Relaxed structures from a DFT study of Al substituting for Sc at the coincidence interface of Al3Sc(111) with O-terminated α-quartz SiO2(0001)

They can include metastable forms and reference structures, such as a clean host or a free molecule. Learned potentials proposed many of the starting structures, and made any amorphous part.

A periodic cell (Al61O48Sc19Si20), relaxed in r2SCAN with the first 24 atoms held:
148
Lattice="8.6688 5.0049 0 -8.6688 5.0049 0 -0.9895 0.6145 26.0755" pbc="T T T"
Si -1.861 3.516 21.544
Si -6.321 6.066 21.567
Si 2.376 6.011 21.687
Si -1.43 8.113 21.749
O 2.099 2.583 21.96
O -2.145 4.993 22.058
O 1.904 7.372 22.425
O -1.345 9.436 22.685
O -1.459 2.54 22.798
O 2.559 5.065 23.048
O -6.461 5.19 22.994
O -0.917 7.055 22.97
Al 2.22 3.282 23.623
Al -2.137 5.674 23.707
Al 2.312 8.431 23.849
Sc 6.624 5.895 24.072
Al -0.446 3.307 24.202
Sc 0.767 5.935 24.161
Al -0.732 8.459 24.285
Al -3.807 3.241 24.42
Al 3.835 5.717 24.376
Sc -4.898 5.806 24.434
Al -7.719 5.936 24.428
Al -3.647 8.241 24.405
Sc -1.072 3.584 0.399
Al 3.326 6.016 0.428
Sc 1.821 8.474 0.44
Al 0.346 1.053 0.51
Al 1.845 3.577 0.497
Al 0.368 6.029 0.498
Al -1.107 8.56 0.48
Al -3.96 3.532 0.636
Sc 4.682 3.491 0.647
Al -5.408 6 0.584
Al 6.184 6.013 0.572
Al -2.527 6.06 0.616
Al -1.061 1.853 2.865
Sc 1.82 1.852 2.877
Al -5.423 4.332 2.898
Al -2.502 4.326 2.896
Al 0.367 4.347 2.86
Al 3.245 4.356 2.894
Al 6.159 4.352 2.931
Al -3.955 6.833 2.931
Al 1.817 6.845 2.867
Sc 4.702 6.831 2.91
Sc -1.061 6.864 2.877
Al 0.379 9.361 2.872
Al 0.378 2.67 5.237
Al 3.272 2.665 5.24
Al -6.845 5.166 5.243
Al -1.062 5.17 5.246
Sc 1.828 5.177 5.247
Al 0.391 7.681 5.23
Al -2.504 2.665 5.257
Sc -3.956 5.155 5.252
Al 4.714 5.173 5.276
Sc 7.606 5.172 5.258
Al -2.502 7.665 5.257
Al 3.271 7.658 5.268
Al 0.359 0.945 7.628
Al -3.96 3.468 7.62
Sc -1.059 3.466 7.62
Al 1.847 3.498 7.579
Sc 4.709 3.472 7.614
Al -5.381 5.966 7.581
Al -2.528 5.971 7.607
Al 0.372 5.995 7.571
Al 6.143 5.972 7.637
Al -1.063 8.48 7.608
Sc 1.834 8.465 7.634
Al 3.275 5.974 7.674
Al 0.556 4.398 9.849
Sc 1.871 1.877 9.865
Al -2.524 4.294 9.915
Sc -1.024 6.74 9.942
Al -1.031 1.692 10.046
Al -5.389 4.327 10.009
Al 6.187 4.328 10.014
Al -3.917 6.785 9.99
Sc 4.736 6.852 10.044
Al 0.389 9.293 9.975
Al 3.34 4.326 10.148
Al 1.854 6.769 10.275
Al -0.812 3.567 11.914
Al -7.101 5.422 12.096
Al -2.365 7.72 12.148
Al 2.199 2.994 12.43
Sc -3.836 4.795 12.432
Al 6.972 5.256 12.527
Al 2.579 8.03 12.5
Al 0.025 6.805 12.66
O 0.628 3.575 13.188
O -8.631 5.182 13.269
O -3.352 6.651 13.259
O -4.507 2.937 13.381
O 6.087 6.135 13.723
O 3.222 3.131 13.848
O 1.183 7.887 13.773
O -0.479 5.724 13.957
Si 4.886 6.886 14.431
Si -4.302 7.223 14.462
Si 0.451 9.183 14.511
Si 0.216 4.419 14.553
O 3.773 5.855 14.995
O -4.869 5.848 15.134
O -0.847 8.615 15.246
O -0.752 3.413 15.355
O 1.433 4.801 15.513
O -7.313 5.015 15.546
O -3.391 7.981 15.543
O -3.274 2.767 15.691
Si 2.719 5.501 16.161
Si -5.972 5.555 16.283
Si -2.043 8.387 16.304
Si -1.935 3.254 16.435
O 2.289 6.892 16.885
O 6.316 4.776 17.045
O -2.238 4.696 17.079
O -6.205 6.907 17.14
O -5.447 4.379 17.239
O 3.286 4.453 17.263
O -1.593 7.249 17.355
O -1.476 2.192 17.57
Si 2.823 7.99 17.941
Si 2.833 3.153 18.119
Si -1.713 5.823 18.102
Si 6.986 5.712 18.172
O -0.271 10.046 18.571
O -0.264 5.407 18.672
O 4.146 7.417 18.653
O 1.518 3.502 18.981
O 1.672 8.279 19.031
O -4.616 7.78 19.115
O -2.791 5.907 19.294
O 6.007 5.759 19.467
Si 0.572 9.25 19.695
Si 0.448 4.426 19.75
Si 4.844 6.776 19.952
Si -3.782 6.842 20.147
O -0.651 3.485 20.454
O -0.395 8.258 20.53
O -7.393 5.388 20.581
O 1.164 5.387 20.845
O 3.729 5.995 20.83
O -3.197 2.924 20.856
O -4.821 5.899 20.963
O -2.889 7.763 21.154

A periodic cell (Al61O48Sc19Si20), relaxed in r2SCAN with the first 24 atoms held:
148
Lattice="8.6688 5.0049 0 -8.6688 5.0049 0 -0.9895 0.6145 26.0755" pbc="T T T"
Si -1.861 3.516 21.544
Si -6.321 6.066 21.567
Si 2.376 6.011 21.687
Si -1.43 8.113 21.749
O 2.099 2.583 21.96
O -2.145 4.993 22.058
O 1.904 7.372 22.425
O -1.345 9.436 22.685
O -1.459 2.54 22.798
O 2.559 5.065 23.048
O -6.461 5.19 22.994
O -0.917 7.055 22.97
Al 2.22 3.282 23.623
Al -2.137 5.674 23.707
Al 2.312 8.431 23.849
Sc 6.624 5.895 24.072
Al -0.446 3.307 24.202
Sc 0.767 5.935 24.161
Al -0.732 8.459 24.285
Al -3.807 3.241 24.42
Al 3.835 5.717 24.376
Sc -4.898 5.806 24.434
Al -7.719 5.936 24.428
Al -3.647 8.241 24.405
Sc -1.074 3.629 0.387
Al 3.324 6.062 0.422
Sc 1.82 8.517 0.441
Al 0.347 1.098 0.505
Al 1.843 3.625 0.494
Al 0.368 6.073 0.495
Al -1.108 8.602 0.473
Al -3.959 3.576 0.638
Al -5.412 6.05 0.573
Al -2.535 6.101 0.617
Al 6.184 6.054 0.572
Sc 4.681 3.537 0.651
Al -1.063 1.937 2.857
Sc 1.82 1.932 2.87
Al -5.425 4.411 2.893
Al -2.502 4.403 2.896
Al 0.359 4.425 2.86
Al 3.236 4.438 2.892
Al 6.153 4.43 2.929
Al -3.96 6.91 2.932
Sc -1.068 6.944 2.868
Al 1.815 6.921 2.862
Sc 4.699 6.907 2.905
Al 0.374 9.441 2.861
Al -2.502 2.781 5.249
Al 0.369 2.787 5.24
Al 3.26 2.783 5.243
Al -6.856 5.284 5.224
Al -1.071 5.276 5.241
Sc 7.599 5.291 5.248
Al 0.375 7.783 5.205
Sc -3.96 5.261 5.262
Sc 1.82 5.291 5.257
Al 4.708 5.291 5.274
Al -2.515 7.773 5.254
Al 3.273 7.769 5.258
Al 0.337 1.108 7.612
Al -3.967 3.611 7.644
Sc -1.077 3.632 7.629
Sc 4.675 3.64 7.618
Al 1.8 3.651 7.602
Al -5.413 6.114 7.553
Al -2.553 6.098 7.612
Al 0.365 6.114 7.607
Al 6.134 6.14 7.639
Al -1.082 8.614 7.558
Sc 1.792 8.602 7.556
Al 3.257 6.134 7.674
Al -5.484 4.439 9.813
Sc 1.854 2.015 9.87
Al 6.285 4.508 9.901
Al -3.937 6.98 9.876
Sc -1.057 6.956 9.894
Sc 4.711 6.989 10.048
Al 0.387 9.443 9.955
Al -1.05 1.983 10.062
Al 0.397 4.504 10.056
Al -2.469 4.452 10.177
Al 3.253 4.516 10.232
Al 1.789 6.963 10.198
Al -4.388 5.377 11.977
Al -7.104 5.518 12.065
Al -2.556 7.644 12.123
Al 5.17 5.006 12.253
Al 2.204 3.09 12.451
Al 2.595 8.186 12.476
Al -0.063 6.854 12.566
Sc -0.988 2.048 12.957
O -3.527 6.43 13.215
O 0.609 3.439 13.268
O -8.487 5.445 13.406
O 5.801 6.199 13.565
O 1.053 7.999 13.613
O -4.865 2.889 13.682
O 3.125 2.996 13.95
O -0.432 5.745 13.88
Si 0.128 4.404 14.493
Si 4.616 6.842 14.532
Si -4.365 7.081 14.484
Si 0.426 9.238 14.494
O 3.655 5.64 15.041
O -1.041 3.341 15.05
O -0.931 8.692 15.139
O -4.895 5.785 15.288
O -3.371 7.883 15.457
O 1.212 4.686 15.645
O -7.338 4.865 15.662
O -3.372 2.539 15.818
Si 2.579 5.344 16.211
Si -2.05 8.318 16.24
Si -1.996 3.132 16.387
Si -6.005 5.432 16.385
O 2.235 6.755 16.943
O -2.176 4.571 17.062
O 6.29 4.646 17.088
O 3.205 4.279 17.245
O -1.544 7.133 17.217
O -5.431 4.236 17.283
O -6.298 6.734 17.298
O -1.372 2.061 17.429
Si 2.81 7.859 17.977
Si 7.022 5.626 18.142
Si -1.693 5.758 18.052
Si 2.785 3.03 18.177
O -0.234 9.963 18.539
O -0.25 5.377 18.66
O 4.148 7.282 18.651
O 1.503 3.446 19.046
O -4.62 7.737 19.135
O 1.692 8.194 19.09
O -2.788 5.888 19.228
O 6.081 5.762 19.461
Si 0.601 9.21 19.702
Si 0.448 4.415 19.764
Si 4.876 6.725 19.968
Si -3.764 6.795 20.142
O -0.66 3.483 20.455
O -0.388 8.249 20.54
O -7.375 5.376 20.563
O -3.19 2.912 20.84
O 1.168 5.396 20.834
O 3.758 5.962 20.864
O -4.811 5.875 20.974
O -2.87 7.729 21.132

A periodic cell (Al61O48Sc19Si20), relaxed in r2SCAN with the first 24 atoms held:
148
Lattice="8.6688 5.0049 0 -8.6688 5.0049 0 -0.9895 0.6145 26.0755" pbc="T T T"
Si -1.861 3.516 21.544
Si -6.321 6.066 21.567
Si 2.376 6.011 21.687
Si -1.43 8.113 21.749
O 2.099 2.583 21.96
O -2.145 4.993 22.058
O 1.904 7.372 22.425
O -1.345 9.436 22.685
O -1.459 2.54 22.798
O 2.559 5.065 23.048
O -6.461 5.19 22.994
O -0.917 7.055 22.97
Al 2.22 3.282 23.623
Al -2.137 5.674 23.707
Al 2.312 8.431 23.849
Sc 6.624 5.895 24.072
Al -0.446 3.307 24.202
Sc 0.767 5.935 24.161
Al -0.732 8.459 24.285
Al -3.807 3.241 24.42
Al 3.835 5.717 24.376
Sc -4.898 5.806 24.434
Al -7.719 5.936 24.428
Al -3.647 8.241 24.405
Sc -1.09 3.581 0.399
Al 3.304 6.012 0.435
Sc 1.801 8.47 0.442
Al 0.328 1.048 0.513
Al 1.821 3.578 0.504
Al 0.349 6.026 0.499
Al -1.126 8.557 0.48
Al -3.981 3.523 0.64
Sc 4.656 3.485 0.646
Al -5.426 5.991 0.591
Al 6.162 6.011 0.58
Al -2.55 6.054 0.622
Sc 1.783 1.842 2.886
Al -1.097 1.852 2.873
Al -5.458 4.322 2.905
Al -2.534 4.319 2.906
Al 0.326 4.338 2.869
Al 6.121 4.345 2.93
Al 3.203 4.351 2.901
Al -3.995 6.825 2.933
Al 1.783 6.834 2.878
Sc 4.667 6.824 2.936
Sc -1.098 6.858 2.885
Al 0.344 9.353 2.869
Sc 7.558 5.16 5.245
Al 0.344 7.658 5.237
Al -2.552 2.66 5.285
Al 0.317 2.659 5.257
Al 3.201 2.651 5.25
Sc -4.011 5.149 5.263
Al -1.119 5.15 5.261
Al -6.903 5.152 5.253
Sc 1.775 5.162 5.276
Al 4.664 5.161 5.29
Al -2.554 7.648 5.258
Al 3.226 7.653 5.3
Al 0.261 0.939 7.647
Sc 4.608 3.417 7.595
Al 1.745 3.498 7.636
Al -5.484 5.943 7.593
Al -2.608 5.92 7.627
Al 0.312 5.966 7.63
Al 6.048 5.978 7.648
Al -1.13 8.434 7.55
Sc 1.734 8.462 7.634
Al -4.024 3.452 7.689
Sc -1.115 3.471 7.657
Al 3.224 5.971 7.715
Al 6.162 4.236 9.735
Sc 1.758 1.863 9.893
Sc -1.148 6.742 9.929
Al -5.507 4.27 9.973
Al -4.019 6.722 9.967
Al 4.494 6.863 10.016
Al 0.286 9.287 10.031
Al -1.25 1.696 10.091
Al -2.58 4.171 10.148
Al 0.31 4.309 10.101
Al 3.286 4.35 10.135
Al 1.698 6.742 10.28
Al 5.592 5.388 11.98
Al -7.072 5.431 12.121
Al -2.563 7.781 12.082
Al 2.266 3.063 12.412
Sc -4.22 4.977 12.449
Al 2.424 8.007 12.476
Al -0.113 6.831 12.6
Sc -0.764 2.125 12.892
O 0.737 3.539 13.28
O -3.374 6.68 13.324
O -4.736 3.078 13.491
O -8.454 5.431 13.467
O 5.935 6.4 13.501
O 1.028 7.949 13.74
O 3.238 3.204 13.887
O -0.519 5.732 13.91
Si 4.725 7.01 14.426
Si 0.209 4.468 14.51
Si -4.339 7.245 14.509
Si 0.407 9.236 14.562
O 3.726 5.859 14.971
O -0.862 3.351 15.125
O -4.985 5.855 15.1
O -0.99 8.724 15.162
O 1.317 4.86 15.598
O -3.314 2.768 15.701
O -7.353 4.863 15.739
O -3.457 7.919 15.669
Si 2.671 5.523 16.166
Si -5.997 5.535 16.325
Si -2.073 8.401 16.315
Si -1.932 3.251 16.37
O 2.315 6.942 16.869
O -2.113 4.717 16.988
O 6.284 4.777 17.08
O -6.235 6.909 17.147
O 3.248 4.464 17.245
O -5.359 4.414 17.286
O -1.51 7.271 17.323
O -1.432 2.184 17.477
Si 2.848 8.021 17.95
Si 2.822 3.159 18.115
Si -1.673 5.844 18.066
Si 7 5.731 18.163
O -0.263 10.063 18.563
O -0.25 5.425 18.686
O 4.155 7.412 18.655
O 1.515 3.505 18.986
O 1.68 8.304 19.021
O -4.61 7.797 19.091
O -2.808 5.912 19.208
O 6.045 5.82 19.469
Si 0.572 9.261 19.694
Si 0.447 4.428 19.759
Si 4.846 6.788 19.965
Si -3.779 6.836 20.111
O -0.666 3.483 20.435
O -0.393 8.267 20.526
O -7.401 5.398 20.582
O 3.728 5.989 20.821
O -3.215 2.94 20.873
O 1.16 5.383 20.854
O -4.829 5.902 20.926
O -2.872 7.742 21.118

A periodic cell (Al60O48Sc20Si20), relaxed in r2SCAN with the first 24 atoms held:
148
Lattice="8.6688 5.0049 0 -8.6688 5.0049 0 -0.9895 0.6145 26.0755" pbc="T T T"
Si -1.861 3.516 21.544
Si -6.321 6.066 21.567
Si 2.376 6.011 21.687
Si -1.43 8.113 21.749
O 2.099 2.583 21.96
O -2.145 4.993 22.058
O 1.904 7.372 22.425
O -1.345 9.436 22.685
O -1.459 2.54 22.798
O 2.559 5.065 23.048
O -6.461 5.19 22.994
O -0.917 7.055 22.97
Al 2.22 3.282 23.623
Al -2.137 5.674 23.707
Al 2.312 8.431 23.849
Sc 6.624 5.895 24.072
Al -0.446 3.307 24.202
Sc 0.767 5.935 24.161
Al -0.732 8.459 24.285
Al -3.807 3.241 24.42
Al 3.835 5.717 24.376
Sc -4.898 5.806 24.434
Al -7.719 5.936 24.428
Al -3.647 8.241 24.405
Sc -1.077 3.605 0.395
Al 3.32 6.037 0.427
Sc 1.816 8.495 0.445
Al 0.344 1.073 0.511
Al 1.838 3.602 0.499
Al 0.363 6.05 0.498
Al -1.113 8.579 0.478
Al -3.964 3.552 0.64
Al -5.415 6.022 0.583
Al 6.178 6.032 0.575
Al -2.537 6.079 0.621
Sc 4.675 3.513 0.654
Al -1.072 1.895 2.864
Sc 1.811 1.889 2.882
Al -5.43 4.37 2.904
Al -2.511 4.364 2.903
Al 0.353 4.385 2.866
Al 3.229 4.393 2.901
Al 6.146 4.389 2.934
Al -3.968 6.869 2.941
Sc -1.073 6.904 2.881
Al 1.808 6.881 2.872
Sc 4.69 6.864 2.913
Al 0.368 9.4 2.871
Al -6.865 5.22 5.245
Sc 7.59 5.23 5.249
Al 0.372 7.729 5.233
Al -2.518 2.72 5.257
Al 0.359 2.727 5.25
Al 3.249 2.721 5.261
Sc -3.971 5.205 5.273
Al -1.081 5.222 5.251
Sc 1.806 5.229 5.262
Al 4.697 5.221 5.285
Al -2.527 7.716 5.271
Al 3.261 7.709 5.276
Al 0.327 1.032 7.616
Sc -1.092 3.563 7.622
Al 1.79 3.577 7.624
Al -5.428 6.039 7.59
Al -2.566 6.025 7.634
Al 0.351 6.05 7.618
Al 6.122 6.054 7.624
Al -1.083 8.549 7.575
Sc 1.804 8.535 7.612
Al -3.977 3.536 7.65
Sc 4.668 3.544 7.652
Al 3.25 6.05 7.666
Sc 1.818 1.926 9.889
Al -5.454 4.369 9.942
Al 6.259 4.422 9.892
Sc -1.094 6.869 9.92
Al -1.075 1.871 9.99
Al -3.972 6.817 9.985
Sc 4.684 6.903 10.028
Al 0.351 9.381 9.969
Al 0.37 4.412 10.065
Al -2.447 4.312 10.182
Al 3.243 4.414 10.216
Al 1.759 6.821 10.172
Al -7.054 5.415 12.094
Al 5.192 5.024 12.238
Al -2.536 7.652 12.152
Al 2.45 7.987 12.445
Al 2.261 3.004 12.463
Sc -4.198 4.911 12.451
Al -0.073 6.768 12.561
Sc -0.904 2.003 12.849
O 0.676 3.362 13.296
O -8.503 5.349 13.389
O -3.364 6.554 13.38
O -4.732 3.065 13.517
O 5.827 6.247 13.536
O 1.048 7.894 13.708
O -0.468 5.643 13.842
O 3.22 3.118 13.947
Si 0.17 4.354 14.488
Si 4.663 6.956 14.457
Si -4.333 7.164 14.543
Si 0.395 9.181 14.51
O 3.61 5.836 14.963
O -0.967 3.307 15.097
O -4.979 5.788 15.148
O -0.987 8.651 15.132
O 1.252 4.741 15.611
O -3.368 2.674 15.749
O -7.386 4.849 15.682
O -3.448 7.867 15.681
Si 2.592 5.443 16.174
Si -6.034 5.471 16.329
Si -2.055 8.348 16.305
Si -1.983 3.201 16.382
O 2.232 6.839 16.922
O -2.156 4.667 17.004
O 6.312 4.728 17.071
O 3.227 4.383 17.216
O -6.265 6.826 17.185
O -5.425 4.315 17.262
O -1.492 7.216 17.31
O -1.436 2.147 17.479
Si 2.81 7.936 17.962
Si 2.813 3.096 18.118
Si -1.675 5.797 18.065
Si 7.008 5.69 18.16
O 4.14 7.348 18.644
O -0.247 10.035 18.559
O -0.246 5.37 18.665
O 1.526 3.467 19.007
O -4.6 7.76 19.079
O 1.681 8.257 19.063
O -2.791 5.889 19.223
O 6.048 5.781 19.463
Si 0.58 9.244 19.703
Si 0.459 4.404 19.761
Si 4.855 6.761 19.96
Si -3.77 6.817 20.115
O -0.652 3.474 20.454
O -0.395 8.26 20.53
O -7.395 5.391 20.58
O -3.198 2.933 20.841
O 1.171 5.385 20.835
O 3.743 5.983 20.843
O -4.825 5.895 20.936
O -2.871 7.737 21.118

A periodic cell (Al61O48Sc19Si20), relaxed in r2SCAN with the first 24 atoms held:
148
Lattice="8.6688 5.0049 0 -8.6688 5.0049 0 -0.9895 0.6145 26.0755" pbc="T T T"
Si -1.861 3.516 21.544
Si -6.321 6.066 21.567
Si 2.376 6.011 21.687
Si -1.43 8.113 21.749
O 2.099 2.583 21.96
O -2.145 4.993 22.058
O 1.904 7.372 22.425
O -1.345 9.436 22.685
O -1.459 2.54 22.798
O 2.559 5.065 23.048
O -6.461 5.19 22.994
O -0.917 7.055 22.97
Al 2.22 3.282 23.623
Al -2.137 5.674 23.707
Al 2.312 8.431 23.849
Sc 6.624 5.895 24.072
Al -0.446 3.307 24.202
Sc 0.767 5.935 24.161
Al -0.732 8.459 24.285
Al -3.807 3.241 24.42
Al 3.835 5.717 24.376
Sc -4.898 5.806 24.434
Al -7.719 5.936 24.428
Al -3.647 8.241 24.405
Sc -1.081 3.602 0.394
Al 3.315 6.033 0.427
Sc 1.811 8.489 0.443
Al 0.338 1.068 0.51
Al 1.831 3.598 0.499
Al 0.359 6.045 0.502
Al -1.118 8.575 0.48
Al -3.969 3.547 0.639
Al -5.418 6.013 0.587
Al 6.174 6.027 0.574
Al -2.543 6.074 0.626
Sc 4.668 3.507 0.65
Al -1.08 1.889 2.86
Sc 1.802 1.883 2.881
Al -5.439 4.362 2.902
Al -2.522 4.357 2.906
Al 0.346 4.378 2.866
Al 3.218 4.386 2.896
Al 6.137 4.381 2.929
Al -3.978 6.859 2.943
Sc -1.083 6.895 2.899
Al 1.8 6.873 2.872
Sc 4.682 6.857 2.91
Al 0.359 9.391 2.869
Al -6.875 5.211 5.24
Sc 7.578 5.22 5.237
Al 0.357 7.716 5.246
Al -2.533 2.709 5.259
Al 0.347 2.713 5.253
Al 3.231 2.705 5.256
Sc -3.977 5.2 5.283
Al -1.088 5.208 5.277
Sc 1.794 5.218 5.258
Al 4.683 5.209 5.272
Al -2.533 7.706 5.287
Al 3.252 7.698 5.267
Al 0.308 0.988 7.62
Sc -1.113 3.486 7.625
Sc 4.598 3.548 7.624
Al 1.75 3.574 7.632
Al -5.438 6.033 7.594
Al 6.099 6.009 7.616
Al -1.096 8.493 7.598
Sc 1.822 8.538 7.588
Al -3.978 3.535 7.653
Al -2.536 6.037 7.7
Al 3.212 6.042 7.663
Al 0.307 6.054 7.667
Al 6.235 4.261 9.831
Sc 1.789 1.908 9.887
Al -5.474 4.35 9.947
Al 0.303 9.267 9.949
Al -1.117 1.775 10.029
Al 0.312 4.408 10.044
Al -1.119 6.745 10.039
Al -3.941 6.818 9.973
Sc 4.66 6.879 9.999
Al -2.473 4.309 10.169
Al 3.205 4.415 10.209
Al 1.674 6.808 10.174
Al -7.106 5.375 12.071
Al -2.467 7.63 12.146
Al 5.294 5.057 12.157
Al 2.273 2.971 12.448
Sc -4.245 4.893 12.438
Al 2.427 7.976 12.437
Al -0.044 6.839 12.593
Sc -0.892 2.013 12.876
O 0.714 3.332 13.315
O -3.353 6.53 13.344
O -8.506 5.35 13.405
O -4.732 3.025 13.483
O 5.852 6.22 13.541
O -0.43 5.621 13.787
O 1.073 7.905 13.776
O 3.271 3.124 13.897
Si 4.67 6.932 14.437
Si 0.195 4.35 14.477
Si -4.308 7.154 14.513
Si 0.403 9.199 14.543
O 3.62 5.821 14.963
O -0.962 3.319 15.082
O -4.975 5.791 15.127
O -0.972 8.676 15.177
O 1.257 4.749 15.614
O -3.365 2.678 15.718
O -7.385 4.891 15.704
O -3.431 7.859 15.655
Si 2.599 5.452 16.175
Si -6.016 5.488 16.328
Si -2.06 8.347 16.32
Si -1.984 3.199 16.364
O 2.241 6.854 16.912
O -2.158 4.658 17.001
O 6.281 4.714 17.097
O 3.231 4.4 17.228
O -6.235 6.843 17.182
O -5.408 4.327 17.256
O -1.503 7.208 17.319
O -1.441 2.135 17.454
Si 2.815 7.95 17.955
Si 2.825 3.109 18.124
Si -1.68 5.786 18.066
Si 6.998 5.69 18.159
O 4.14 7.357 18.644
O -0.255 10.038 18.557
O -0.249 5.362 18.664
O 1.531 3.465 19.011
O -4.591 7.77 19.087
O 1.681 8.27 19.05
O -2.797 5.878 19.225
O 6.051 5.798 19.47
Si 0.577 9.249 19.699
Si 0.46 4.402 19.762
Si 4.852 6.77 19.961
Si -3.768 6.814 20.117
O -0.652 3.47 20.454
O -0.393 8.262 20.53
O -7.396 5.394 20.579
O -3.204 2.94 20.847
O 1.17 5.385 20.835
O 3.741 5.986 20.841
O -4.826 5.895 20.936
O -2.869 7.732 21.12

A periodic cell (Al61O48Sc19Si20), relaxed in r2SCAN with the first 24 atoms held:
148
Lattice="8.6688 5.0049 0 -8.6688 5.0049 0 -0.9895 0.6145 26.0755" pbc="T T T"
Si -1.861 3.516 21.544
Si -6.321 6.066 21.567
Si 2.376 6.011 21.687
Si -1.43 8.113 21.749
O 2.099 2.583 21.96
O -2.145 4.993 22.058
O 1.904 7.372 22.425
O -1.345 9.436 22.685
O -1.459 2.54 22.798
O 2.559 5.065 23.048
O -6.461 5.19 22.994
O -0.917 7.055 22.97
Al 2.22 3.282 23.623
Al -2.137 5.674 23.707
Al 2.312 8.431 23.849
Sc 6.624 5.895 24.072
Al -0.446 3.307 24.202
Sc 0.767 5.935 24.161
Al -0.732 8.459 24.285
Al -3.807 3.241 24.42
Al 3.835 5.717 24.376
Sc -4.898 5.806 24.434
Al -7.719 5.936 24.428
Al -3.647 8.241 24.405
Sc -1.083 3.605 0.398
Al 3.315 6.036 0.432
Sc 1.81 8.495 0.448
Al 0.341 1.074 0.52
Al 1.83 3.599 0.511
Al 0.355 6.05 0.501
Al -1.117 8.58 0.483
Al -3.97 3.553 0.644
Al -5.423 6.023 0.593
Al 6.173 6.031 0.582
Al -2.544 6.079 0.627
Sc 4.669 3.512 0.659
Al -1.081 1.892 2.876
Sc 1.802 1.888 2.918
Al -5.441 4.37 2.913
Al -2.522 4.365 2.911
Al 0.344 4.385 2.874
Al 3.22 4.392 2.912
Al 6.133 4.388 2.947
Sc -1.083 6.905 2.889
Al 1.798 6.881 2.876
Sc 4.679 6.864 2.922
Al 0.356 9.401 2.883
Al -3.978 6.87 2.954
Al 0.352 7.729 5.244
Al -2.537 2.719 5.269
Al 0.347 2.731 5.282
Al 3.233 2.722 5.302
Al -6.878 5.219 5.279
Sc -3.99 5.205 5.286
Al -1.099 5.226 5.259
Sc 1.792 5.232 5.27
Al 4.683 5.217 5.299
Sc 7.577 5.233 5.271
Al -2.544 7.715 5.288
Al 3.247 7.707 5.284
Sc -1.149 3.583 7.618
Al 0.323 6.033 7.63
Al 6.108 6.069 7.649
Al -1.094 8.55 7.591
Sc 1.787 8.489 7.615
Al 0.343 1.046 7.678
Al -4.011 3.541 7.665
Al 1.767 3.552 7.666
Sc 4.68 3.562 7.686
Al -2.616 6.032 7.659
Al 3.225 6.027 7.686
Al -5.488 6.055 7.662
Al 1.698 1.997 9.929
Al -5.503 4.423 9.945
Sc -1.137 6.871 9.92
Al -1.078 1.893 10.009
Al 0.337 4.38 10.05
Al 6.281 4.473 9.955
Al -4.091 6.821 10.03
Sc 4.64 6.904 10.043
Al 0.367 9.415 9.954
Al 1.725 6.78 10.141
Al -2.468 4.304 10.194
Al 3.179 4.362 10.239
Al -7.026 5.509 12.044
Al -2.596 7.652 12.142
Al 5.067 4.994 12.242
Al 2.448 8.019 12.355
Al 2.357 2.998 12.494
Sc -4.146 4.919 12.473
Al -0.091 6.799 12.524
Sc -0.978 2.03 12.87
O 0.704 3.347 13.248
O -8.535 5.391 13.336
O -3.331 6.551 13.425
O -4.781 3.098 13.504
O 5.752 6.244 13.515
O 1.043 7.955 13.616
O -0.411 5.655 13.8
O 3.238 3.119 14.031
Si 0.193 4.345 14.435
Si 4.614 6.981 14.441
Si 0.379 9.219 14.449
Si -4.311 7.147 14.588
O -0.989 3.319 15.02
O 3.561 5.869 14.964
O -0.981 8.646 15.091
O -4.955 5.76 15.164
O 1.234 4.708 15.604
O -7.399 4.88 15.624
O -3.381 2.703 15.716
O -3.42 7.832 15.731
Si 2.563 5.428 16.174
Si -1.985 3.221 16.334
Si -6.049 5.461 16.313
Si -2.017 8.347 16.3
O 2.186 6.806 16.947
O -2.129 4.689 16.961
O 6.347 4.737 17.042
O -5.473 4.286 17.238
O 3.222 4.368 17.202
O -6.268 6.812 17.181
O -1.432 7.231 17.312
O -1.433 2.165 17.429
Si -1.655 5.804 18.047
Si 2.776 7.919 17.963
Si 2.813 3.084 18.11
Si 7.017 5.715 18.133
O 4.118 7.353 18.641
O -0.24 10.067 18.555
O -0.241 5.356 18.663
O 1.529 3.456 19.005
O -4.598 7.758 19.071
O 1.661 8.258 19.07
O -2.787 5.896 19.194
O 6.045 5.804 19.427
Si 0.57 9.259 19.701
Si 0.464 4.396 19.76
Si 4.849 6.768 19.949
Si -3.766 6.813 20.104
O -0.648 3.469 20.458
O -0.409 8.275 20.522
O -7.4 5.395 20.584
O -3.196 2.935 20.833
O 1.175 5.382 20.832
O 3.746 5.986 20.843
O -4.827 5.894 20.924
O -2.869 7.726 21.114
